Relaxed surfaces of V5B6 (Cmmm)

Miller indices refer to the conventional cell with roughly a = 3.0 Å, b = 21.0 Å, c = 3.0 Å. A slab's termination, or an adsorbate's site, needn't be the most stable one. Unless it was free, the lattice is the bulk crystal's, which may come from another functional.

A (131) slab (36 B and 30 V atoms), relaxed in PBEsol:
66
Lattice="4.2196 0 0 -1.1141 10.9974 0 0 0 25.649" pbc="T T F"
B 0.932 3.905 7.325
V 2.994 4.486 7.534
B -0.153 7.995 7.476
B -0.087 0.985 7.564
V 1.919 8.57 7.668
B -0.146 2.645 7.8
V 1.965 1.869 7.88
V 0.897 6.039 8.005
B 3.013 6.704 8.005
V -0.187 10.142 8.121
B 1.915 10.815 8.098
B 3.077 3.225 9.283
B 1.987 7.338 9.432
B 2.03 0.391 9.506
V 0.949 3.88 9.502
V -0.128 7.989 9.645
V -0.09 1.219 9.813
V 3.055 5.44 9.946
B 2.029 2.039 10.036
V 1.989 9.559 10.073
B 0.949 6.086 10.164
B -0.119 10.204 10.284
B 0.999 2.626 11.33
V 3.101 3.264 11.515
B -0.085 6.739 11.462
B 3.065 10.782 11.564
V 2.026 7.386 11.654
V 2.068 0.61 11.816
V 0.995 4.833 11.977
B -0.042 1.432 12.063
V -0.077 8.954 12.113
B 3.104 5.472 12.173
B 2.029 9.584 12.3
B 3.146 2.02 13.349
V 1.033 2.65 13.536
B 2.072 6.133 13.476
B 0.998 10.173 13.586
V -0.039 6.772 13.672
V -1.112 10.995 13.833
V 3.15 4.219 13.995
B 2.111 0.822 14.085
V 2.074 8.34 14.134
B 1.041 4.866 14.187
B -0.043 8.978 14.319
B 1.075 1.4 15.365
B 0.007 5.518 15.485
V 3.187 2.045 15.576
B 3.147 9.565 15.613
V 2.121 6.164 15.703
V 1.046 10.386 15.836
V 1.084 3.615 16.004
B 0.041 0.216 16.143
V 0.008 7.724 16.147
B 3.188 4.266 16.218
B 2.099 8.379 16.366
V 1.143 1.463 17.528
B 3.261 0.789 17.551
B 2.162 4.9 17.644
V 0.06 5.566 17.644
B 1.102 8.959 17.849
V 3.211 9.735 17.769
V 3.257 3.034 17.981
V 2.182 7.118 18.115
B 1.043 10.619 18.085
B 1.109 3.609 18.173
B 0.024 7.699 18.324

A (081) slab (36 B and 30 V atoms), relaxed in PBEsol:
66
Lattice="2.9556 0 0 -1.4778 16.0011 0 0 0 25.2312" pbc="T T F"
B 0 3.805 7.36
B 0 9.86 7.352
B 1.478 13.772 7.392
V 0 7.626 7.616
V 0 1.545 7.657
V 1.478 5.381 7.775
B 1.478 9.208 7.833
V 1.478 11.461 7.777
B 0 13.112 7.776
V 0 15.313 7.844
B 1.478 3.14 7.858
B 0 6.07 9.248
B 0 0.026 9.293
B 0 12.062 9.287
V 0 3.835 9.537
V 0 9.882 9.529
V 1.478 1.621 9.732
V 1.478 7.661 9.701
V 1.478 13.727 9.684
B 1.478 5.407 9.991
B 1.478 11.437 10.001
B 0 15.423 9.997
B 0 8.332 11.238
B 0 2.305 11.259
B 0 14.302 11.298
V 0 6.094 11.499
V 0 12.119 11.506
V 0 0 11.641
V 1.478 3.886 11.738
V 1.478 9.914 11.742
B 1.478 1.698 11.959
B 1.478 7.67 11.981
B 1.478 13.689 11.996
B 0 4.579 13.236
B 1.478 0.569 13.272
B 0 10.598 13.25
V 0 8.355 13.489
V 0 14.382 13.493
V 0 2.267 13.59
V 1.478 6.149 13.725
V 1.478 12.174 13.733
B 1.478 3.966 13.933
B 1.478 9.937 13.993
B 1.478 15.963 13.972
B 1.478 2.845 15.235
B 0 6.831 15.23
B 0 12.861 15.24
V 1.478 0.646 15.499
V 0 4.541 15.547
V 0 10.607 15.53
V 1.478 8.386 15.702
V 1.478 14.433 15.694
B 0 2.242 15.938
B 1.478 6.206 15.944
B 1.478 12.198 15.983
V 1.478 2.955 17.387
B 0 9.06 17.398
B 0 15.129 17.373
B 1.478 5.156 17.455
V 0 6.807 17.454
V 0 12.887 17.457
V 0 0.722 17.574
V 1.478 10.642 17.615
B 0 4.496 17.839
B 1.478 8.409 17.88
B 1.478 14.463 17.871

A (171) slab (36 B and 30 V atoms), relaxed in PBEsol:
66
Lattice="4.2196 0 0 -1.1931 12.8623 0 0 0 24.2933" pbc="T T F"
V 2.988 2.262 7.375
B 1.991 4.118 7.366
B 0.903 2.878 7.647
V 0.809 10.074 7.68
B -0.214 11.994 7.759
V -0.189 4.86 7.97
B 2.948 10.659 7.965
B 1.933 5.611 8.133
B 3.033 6.921 8.058
V 1.856 12.52 8.176
V 0.864 7.447 8.46
V 0.977 1.039 8.942
B -0.117 2.95 9.062
V 2.997 8.806 9.245
B 3.071 1.576 9.379
B 1.924 10.78 9.432
V 1.985 3.648 9.588
B 0.937 5.703 9.715
B 0.883 9.353 9.688
V -0.184 11.322 9.846
B -0.117 4.348 10.069
V 3.026 6.238 10.142
V 1.907 12.684 10.717
B 2.029 1.727 10.779
V 0.918 7.585 11.029
B 0.992 0.364 11.099
B -0.159 9.555 11.135
V -0.079 2.42 11.286
B 3.026 8.141 11.419
B 3.071 4.493 11.473
V 1.951 10.105 11.526
B 2.028 3.122 11.786
V 0.955 5.033 11.851
V -0.157 11.462 12.443
B -0.037 0.51 12.507
V 3.067 6.39 12.767
B 1.947 12.001 12.82
B 1.992 8.354 12.875
V 2.071 1.213 13.008
B 1 3.268 13.195
B 0.957 6.939 13.158
V -0.119 8.91 13.265
B -0.037 1.905 13.514
V 3.111 3.811 13.577
V 1.992 10.257 14.152
B 0.916 12.147 14.225
V 0.983 5.173 14.447
B -0.085 7.141 14.605
B -0.139 10.792 14.579
V -1.187 12.847 14.705
B 3.14 2.056 14.915
B 3.094 5.714 14.862
V 2.02 7.689 15.048
B 2.108 0.682 15.231
V 1.015 2.593 15.351
V -0.066 9.048 15.833
V 3.162 3.975 16.117
B 1.985 9.574 16.236
B 3.085 10.884 16.16
B 2.069 5.836 16.328
V 0.987 11.635 16.324
B 1.012 4.501 16.535
B 1.089 0.754 16.647
V -0.011 6.42 16.613
V 3.223 1.37 16.918
B 3.027 12.377 16.927

A (010) slab (6 B and 5 V atoms), relaxed in PBEsol with the first 3 atoms held:
11
Lattice="2.9556 0 0 0 3.0115 0 0 0 23.4592" pbc="T T F"
B 0 1.506 10.602
B 1.478 1.506 11.534
V 0 0 12.2
V 0 0 7.353
B 1.478 1.506 7.937
B 0 1.506 8.861
V 1.478 0 9.751
V 1.478 1.506 13.848
B 0 0 14.528
B 1.478 0 15.521
V 0 1.506 16.13

A (151) slab (36 B and 30 V atoms), relaxed in PBEsol with the first 24 atoms held:
66
Lattice="4.2196 0 0 0.9562 11.7788 0 0 0 25.5655" pbc="T T F"
B 0.956 6.619 10.741
B 4.18 0.174 11.052
B 0.996 3.021 11.298
V 1.991 10.051 11.28
V 2.07 0.944 11.438
V 3.105 3.616 11.597
B 4.101 10.647 11.578
B 4.18 1.715 11.824
B 4.141 7.049 12.136
V 0.996 5.077 12.328
V 2.031 7.647 12.435
B 3.105 5.674 12.627
B 3.066 11.008 12.939
B 3.145 2.076 13.185
V 4.141 9.107 13.166
V 0 0 13.324
V 1.035 2.672 13.483
B 2.031 9.703 13.464
B 2.11 0.771 13.71
B 2.07 6.105 14.022
V 3.145 4.132 14.214
V 4.18 6.702 14.321
B 1.035 4.73 14.513
B 0.996 10.064 14.825
B 4.139 2.055 7.314
V 0.914 0.216 7.595
B 0.945 4.964 7.583
B 3.051 0.865 7.773
V 1.962 2.877 7.799
B 4.081 3.649 7.849
V 3.005 5.497 7.887
B 4.107 8.933 8.429
V 0.907 6.953 8.61
B 3.024 7.602 8.719
V 1.947 9.522 8.743
B 2.031 1.137 9.162
V 4.084 10.995 9.326
B 3.085 3.964 9.401
V 4.133 1.907 9.579
V 0.952 4.569 9.725
B 1.96 11.595 9.681
B 2.032 2.673 9.945
B 1.994 7.986 10.242
V 3.064 6.026 10.425
V 4.102 8.576 10.579
V 2.072 8.174 15.024
B 1.074 1.11 15.063
V 3.115 10.835 15.193
V 3.192 1.703 15.379
B 4.164 8.765 15.372
B 0.995 11.59 15.627
B 4.22 5.151 15.915
V 1.071 3.167 16.06
V 2.11 5.756 16.273
B 3.181 3.779 16.375
V 4.237 7.213 16.853
B 3.172 9.085 16.93
V 1.067 9.858 16.98
B 3.265 0.131 17.111
V 1.146 0.788 17.202
B 2.072 7.795 17.186
B 3.117 10.676 17.446
B 2.16 4.103 17.806
V 3.268 2.261 17.888
V 4.299 4.718 18.006
B 1.132 2.777 18.205

A (111) slab (30 B and 25 V atoms), relaxed in PBEsol:
55
Lattice="4.2196 0 0 1.0352 10.585 0 0 0 24.6971" pbc="T T F"
B 1.022 2.168 7.324
V 3.085 2.802 7.444
V 0.958 4.356 7.598
B 3.115 5.005 7.624
B 4.153 1.032 8.034
B 1.023 9.945 8.103
V 2.041 0.283 8.256
B 2.049 5.99 8.603
V 4.155 6.588 8.831
B 4.143 8.889 8.842
V 2.034 8.256 8.976
B 3.158 1.874 9.383
V 1.031 2.565 9.473
V 3.133 4.163 9.635
B 1.033 4.857 9.682
B 3.145 9.722 10.118
V 4.208 0.007 10.266
B 2.108 0.855 10.342
B 4.215 5.732 10.825
V 2.106 6.411 10.874
V 4.217 8.039 11.022
B 2.11 8.708 11.099
B 1.077 1.677 11.502
V 3.181 2.337 11.567
V 1.069 3.961 11.716
B 3.182 4.633 11.783
B 1.076 9.52 12.252
V 3.184 10.375 12.349
B 4.258 0.644 12.445
B 2.151 5.532 12.914
V 4.265 6.204 12.981
V 2.153 7.828 13.13
B 4.256 8.488 13.195
B 3.223 1.457 13.598
V 1.117 2.126 13.675
V 3.228 3.754 13.823
B 1.118 4.433 13.872
B 3.225 9.31 14.355
V 1.126 10.157 14.431
B 2.188 0.443 14.579
B 4.301 5.308 15.015
V 2.201 6.002 15.062
V 4.303 7.6 15.224
B 2.176 8.29 15.314
V 3.299 1.908 15.721
B 1.191 1.275 15.855
V 1.179 3.577 15.866
B 3.284 4.175 16.094
V 3.292 9.881 16.441
B 0.091 0.219 16.594
B 1.18 9.133 16.663
B 2.219 5.159 17.073
V 4.376 5.808 17.1
V 2.249 7.363 17.253
B 4.312 7.997 17.373

A (191) slab (42 B and 35 V atoms), relaxed in PBEsol with the first 30 atoms held:
77
Lattice="4.2196 0 0 0.8772 14.1787 0 0 0 26.0021" pbc="T T F"
B 3.066 2.198 10.86
V 1.873 13.257 10.887
V 1.991 4.237 11.277
B 0.917 6.275 11.695
V 2.987 9.395 11.667
B 4.101 4.877 11.854
V 3.105 0.291 11.981
B 1.912 11.348 12.007
V 3.027 6.77 12.141
B 0.877 9.892 12.115
B 2.031 2.184 12.267
B 0.996 0.786 12.427
V 4.022 11.844 12.454
V 4.141 2.824 12.844
V 0.917 7.983 13.234
B 3.066 4.863 13.262
B 2.031 3.465 13.421
V 1.912 13.057 13.548
B 4.062 9.936 13.574
V 0.956 5.358 13.708
B 3.027 8.48 13.682
B 4.18 0.772 13.834
V 1.952 10.432 14.021
B 4.022 13.552 13.994
V 2.07 1.412 14.411
B 0.996 3.451 14.829
V 3.066 6.571 14.801
B 4.18 2.052 14.988
B 1.991 8.523 15.141
V 4.062 11.645 15.115
V 0.832 4.551 7.43
B 4.063 6.373 7.6
B 2.962 5.112 7.711
V 1.878 7.04 8.273
B 4.003 7.778 8.537
B 0.886 9.089 8.611
V 2.871 12.265 8.623
V 3.043 3.201 8.876
B 1.849 14.164 8.913
B 5.004 12.814 8.968
V 2.935 9.568 9.079
B 1.956 5.023 9.154
B 0.919 3.643 9.321
V 3.041 0.466 9.397
V 4.053 5.661 9.753
V 0.844 10.82 10.033
B 3.008 7.693 10.112
B 1.954 6.307 10.301
V 0.971 1.694 10.364
B 3.989 12.76 10.445
B 2.949 11.31 10.538
V 0.879 8.17 10.6
B 4.095 3.598 10.693
B 0.954 7.081 15.245
V 3.108 3.929 15.279
B 2.984 13.527 15.395
B 1.931 12.136 15.584
V 4.098 9.041 15.651
V 0.884 14.169 15.952
V 0.993 5.176 16.313
B 3.141 2.03 16.402
B 2.112 0.623 16.556
V 2.001 10.251 16.62
B 4.138 7.081 16.68
B 3.1 5.657 16.775
V 1.018 2.501 16.898
V 2.015 7.539 17.112
B 4.055 10.726 17.094
B 0.938 12.04 17.171
V 3.06 12.771 17.418
V 3.178 3.801 17.826
B 1.091 0.522 17.969
B 0.878 13.439 18.102
V 3.227 1.107 18.31
B 1.033 4.242 18.318
B 2.084 5.606 18.284
V 4.227 6.106 18.569
